Relaxed structures: F-43m CdTe(100) on P21/c Ag2SiS3(001)

2 cells of CdTe(100) on 1 of Ag2SiS3(001), with [001] along [100]; the film is strained by +1.3% and +0.9% in the plane and −1.5% along its normal. The learned potential PET-MAD placed the film on the substrate, for up to three pairs of terminations. DFT then relaxed up to 6 Å on each side of the interface, with the rest of the substrate held and the rest of the film rigid, and the same atoms of each slab alone.

The interface (16 Ag, 14 Cd, 24 S, 8 Si and 14 Te atoms), relaxed in r2SCAN+rVV10:
76
Lattice="6.5875 0 0 0 6.6115 0 0 0 57.6" pbc="T T F"
Ag 4.303 3.221 7.241
S 6.163 1.689 7.402
S 2.569 4.848 7.376
Ag 0.416 3.919 8.243
S 3.099 1.187 9.033
Si 5.276 1.073 9.199
Si 3.235 5.642 9.195
S 5.388 5.536 9.469
Ag 1.721 2.577 10.617
S 5.896 2.011 10.971
S 2.267 4.996 10.95
Ag 0.806 0.223 12.139
Ag 4.195 3.529 12.108
S 2.739 1.676 13.236
S 5.68 5.317 13.288
Ag 3.27 5.88 13.768
S 6.185 2.176 14.728
Si 1.756 2.28 14.987
Si 6.295 4.332 15.025
S 1.866 4.436 15.284
Ag 4.781 0.731 16.245
S 2.371 1.294 16.725
S 5.312 4.935 16.776
Ag 3.855 3.083 17.904
Ag 0.658 6.388 17.873
S 5.789 1.629 19
S 2.142 4.6 19.052
Ag 6.32 4.037 19.532
S 2.647 1.13 20.492
Si 4.806 1.026 20.752
Si 2.757 5.585 20.789
S 4.916 5.482 21.049
Ag 1.243 2.574 22.009
S 5.421 2.011 22.489
S 1.774 4.982 22.541
Ag 3.708 3.529 23.637
Ag 0.318 0.223 23.668
S 2.262 1.689 24.779
S 5.189 5.305 24.809
Ag 2.784 5.888 25.287
S 5.721 2.153 26.277
Si 1.292 2.323 26.528
Si 5.782 4.314 26.554
S 1.357 4.478 26.815
Ag 4.36 0.74 27.887
S 1.936 1.357 28.277
S 4.807 4.903 28.304
Ag 0.057 6.539 29.481
Cd 3.242 3.223 29.688
Te 5.036 1.563 31.004
Te 1.643 4.964 31.056
Cd 0.071 3.246 32.636
Cd 3.375 6.546 32.626
Te 1.709 1.579 34.224
Te 5 4.887 34.231
Cd 3.351 3.237 35.829
Cd 0.057 6.543 35.829
Te 4.998 1.584 37.436
Te 1.704 4.89 37.436
Cd 0.057 3.237 39.044
Cd 3.351 6.543 39.044
Te 1.704 1.584 40.651
Te 4.998 4.89 40.651
Cd 3.351 3.237 42.259
Cd 0.057 6.543 42.259
Te 4.998 1.584 43.866
Te 1.704 4.89 43.866
Cd 0.057 3.237 45.474
Cd 3.351 6.543 45.474
Te 1.69 1.592 47.072
Te 5.005 4.878 47.074
Cd 3.344 3.236 48.699
Cd 0.05 6.545 48.701
Te 4.782 1.378 50.358
Cd 0.054 3.242 50.368
Te 1.913 5.104 50.352

The strained slab of F-43m CdTe(100) alone (14 Cd and 14 Te atoms), relaxed in r2SCAN+rVV10:
28
Lattice="6.5875 0 0 0 6.6115 0 0 0 33.6" pbc="T T F"
Te 5.211 1.38 7.093
Cd 3.346 3.242 7.09
Te 1.493 5.112 7.103
Cd 0.059 3.242 8.749
Cd 3.358 6.552 8.751
Te 1.718 1.603 10.371
Te 4.993 4.889 10.373
Cd 3.353 3.248 11.97
Cd 0.06 6.554 11.97
Te 5 1.595 13.578
Te 1.706 4.901 13.578
Cd 0.06 3.248 15.185
Cd 3.353 6.554 15.185
Te 1.706 1.595 16.793
Te 5 4.901 16.793
Cd 3.353 3.248 18.4
Cd 0.06 6.554 18.4
Te 5 1.595 20.008
Te 1.706 4.901 20.008
Cd 0.06 3.248 21.615
Cd 3.353 6.554 21.615
Te 1.692 1.603 23.213
Te 5.007 4.889 23.216
Cd 3.346 3.247 24.841
Cd 0.052 6.556 24.843
Te 4.785 1.389 26.5
Cd 0.057 3.253 26.51
Te 1.915 5.115 26.493

The interface (16 Ag, 14 Cd, 24 S, 8 Si and 14 Te atoms), relaxed in r2SCAN+rVV10:
76
Lattice="6.5875 0 0 0 6.6115 0 0 0 57.6" pbc="T T F"
Ag 1.052 6.537 7.243
S 6.018 1.668 7.319
S 2.569 4.672 7.463
Ag 0.326 3.821 8.25
S 3.085 1.165 9.025
Si 5.247 1.034 9.159
Si 3.2 5.605 9.23
S 5.347 5.491 9.472
Ag 1.731 2.574 10.615
S 5.893 2.005 10.909
S 2.252 4.991 11.003
Ag 0.806 0.223 12.133
Ag 4.195 3.529 12.102
S 2.739 1.676 13.229
S 5.68 5.317 13.281
Ag 3.27 5.88 13.761
S 6.185 2.176 14.721
Si 1.756 2.28 14.98
Si 6.295 4.332 15.018
S 1.866 4.436 15.277
Ag 4.781 0.731 16.238
S 2.371 1.294 16.718
S 5.312 4.935 16.77
Ag 3.855 3.083 17.897
Ag 0.658 6.388 17.866
S 5.789 1.629 18.993
S 2.142 4.6 19.045
Ag 6.32 4.037 19.525
S 2.647 1.13 20.485
Si 4.806 1.026 20.745
Si 2.757 5.585 20.782
S 4.916 5.482 21.042
Ag 1.243 2.574 22.002
S 5.421 2.011 22.482
S 1.774 4.982 22.534
Ag 3.708 3.529 23.63
Ag 0.318 0.223 23.661
S 2.232 1.679 24.78
S 5.199 5.328 24.8
Ag 2.787 5.88 25.275
S 5.659 2.216 26.281
Si 1.231 2.278 26.527
Si 5.828 4.378 26.552
S 1.402 4.434 26.81
Ag 4.31 0.838 27.927
S 1.84 1.277 28.258
S 4.885 5.01 28.315
Ag 3.419 3.122 29.478
Cd 0.163 6.361 29.683
Te 5.082 1.536 31.005
Te 1.883 4.743 31.055
Cd 0.168 3.172 32.634
Cd 3.459 6.479 32.624
Te 1.801 1.5 34.227
Te 5.092 4.808 34.226
Cd 3.45 3.151 35.827
Cd 0.156 6.457 35.827
Te 5.096 1.498 37.435
Te 1.803 4.804 37.435
Cd 0.156 3.151 39.042
Cd 3.45 6.457 39.042
Te 1.803 1.498 40.65
Te 5.096 4.804 40.65
Cd 3.45 3.151 42.257
Cd 0.156 6.457 42.257
Te 5.096 1.498 43.865
Te 1.803 4.804 43.865
Cd 0.156 3.151 45.472
Cd 3.45 6.457 45.472
Te 1.81 1.486 47.073
Te 5.082 4.812 47.07
Cd 3.442 3.153 48.7
Cd 0.148 6.456 48.697
Te 5.305 1.713 50.35
Te 1.587 4.598 50.357
Cd 3.446 6.462 50.367

The interface (16 Ag, 14 Cd, 24 S, 8 Si and 14 Te atoms), relaxed in r2SCAN+rVV10:
76
Lattice="6.5875 0 0 0 6.6115 0 0 0 60.48" pbc="T T F"
Ag 4.303 3.221 7.026
S 6.163 1.689 7.186
S 2.569 4.848 7.16
Ag 0.416 3.919 8.027
S 3.099 1.187 8.817
Si 5.276 1.073 8.984
Si 3.235 5.642 8.979
S 5.388 5.536 9.253
Ag 1.721 2.577 10.401
S 2.267 4.996 10.735
S 5.896 2.011 10.755
Ag 0.806 0.223 11.924
Ag 4.195 3.529 11.893
S 2.739 1.676 13.02
S 5.68 5.317 13.072
Ag 3.27 5.88 13.552
S 6.185 2.176 14.512
Si 1.756 2.28 14.772
Si 6.295 4.332 14.809
S 1.866 4.436 15.069
Ag 4.781 0.731 16.029
S 2.371 1.294 16.509
S 5.312 4.935 16.561
Ag 3.855 3.083 17.688
Ag 0.658 6.388 17.657
S 5.789 1.629 18.784
S 2.142 4.6 18.836
Ag 6.32 4.037 19.316
S 2.647 1.13 20.277
Si 4.806 1.026 20.536
Si 2.757 5.585 20.573
S 4.916 5.482 20.833
Ag 1.243 2.574 21.793
S 5.421 2.011 22.273
S 1.774 4.982 22.325
Ag 3.708 3.529 23.421
Ag 0.318 0.223 23.452
S 2.251 1.684 24.595
S 5.214 5.303 24.579
Ag 2.82 5.902 24.991
S 5.726 2.209 26.116
Si 1.296 2.304 26.367
Si 5.828 4.375 26.353
S 1.419 4.476 26.506
Ag 4.197 0.648 27.417
S 4.928 4.991 28.144
S 1.964 1.486 28.172
Ag 0.483 6.203 28.695
Te 2.076 4.565 30.388
Cd 0.334 3.848 32.303
Cd 2.79 6.316 32.298
Te 1.598 1.71 33.818
Te 4.923 5.049 33.822
Cd 3.357 3.282 35.412
Cd 0.04 0.002 35.451
Te 4.987 1.649 37.034
Te 1.693 4.955 37.034
Cd 0.046 3.302 38.642
Cd 3.34 6.608 38.642
Te 1.693 1.649 40.249
Te 4.987 4.955 40.249
Cd 3.34 3.302 41.857
Cd 0.046 6.608 41.857
Te 4.987 1.649 43.464
Te 1.693 4.955 43.464
Cd 0.046 3.302 45.072
Cd 3.34 6.608 45.072
Te 1.693 1.649 46.679
Te 4.987 4.955 46.679
Cd 0.058 0.018 48.276
Cd 3.324 3.286 48.277
Te 4.991 1.656 49.906
Te 1.695 4.965 49.897
Cd 6.21 3.75 51.383
Cd 3.777 6.189 51.392
Te 4.938 4.906 53.445

The strained slab of F-43m CdTe(100) alone (14 Cd and 14 Te atoms), relaxed in r2SCAN+rVV10:
28
Lattice="6.5875 0 0 0 6.6115 0 0 0 38.4" pbc="T T F"
Te 1.686 4.96 7.611
Cd 0.476 3.739 9.659
Cd 2.906 6.173 9.657
Te 1.69 1.651 11.156
Te 4.983 4.957 11.165
Cd 0.028 0.017 12.778
Cd 3.347 3.288 12.778
Te 4.981 1.652 14.378
Te 1.687 4.958 14.378
Cd 0.04 3.305 15.985
Cd 3.334 6.611 15.985
Te 1.687 1.652 17.593
Te 4.981 4.958 17.593
Cd 3.334 3.305 19.2
Cd 0.04 6.611 19.2
Te 4.981 1.652 20.808
Te 1.687 4.958 20.808
Cd 0.04 3.305 22.415
Cd 3.334 6.611 22.415
Te 1.687 1.652 24.023
Te 4.981 4.958 24.023
Cd 0.052 0.02 25.619
Cd 3.317 3.289 25.621
Te 4.985 1.658 27.249
Te 1.688 4.968 27.241
Cd 6.204 3.753 28.726
Cd 3.771 6.192 28.736
Te 4.932 4.909 30.789
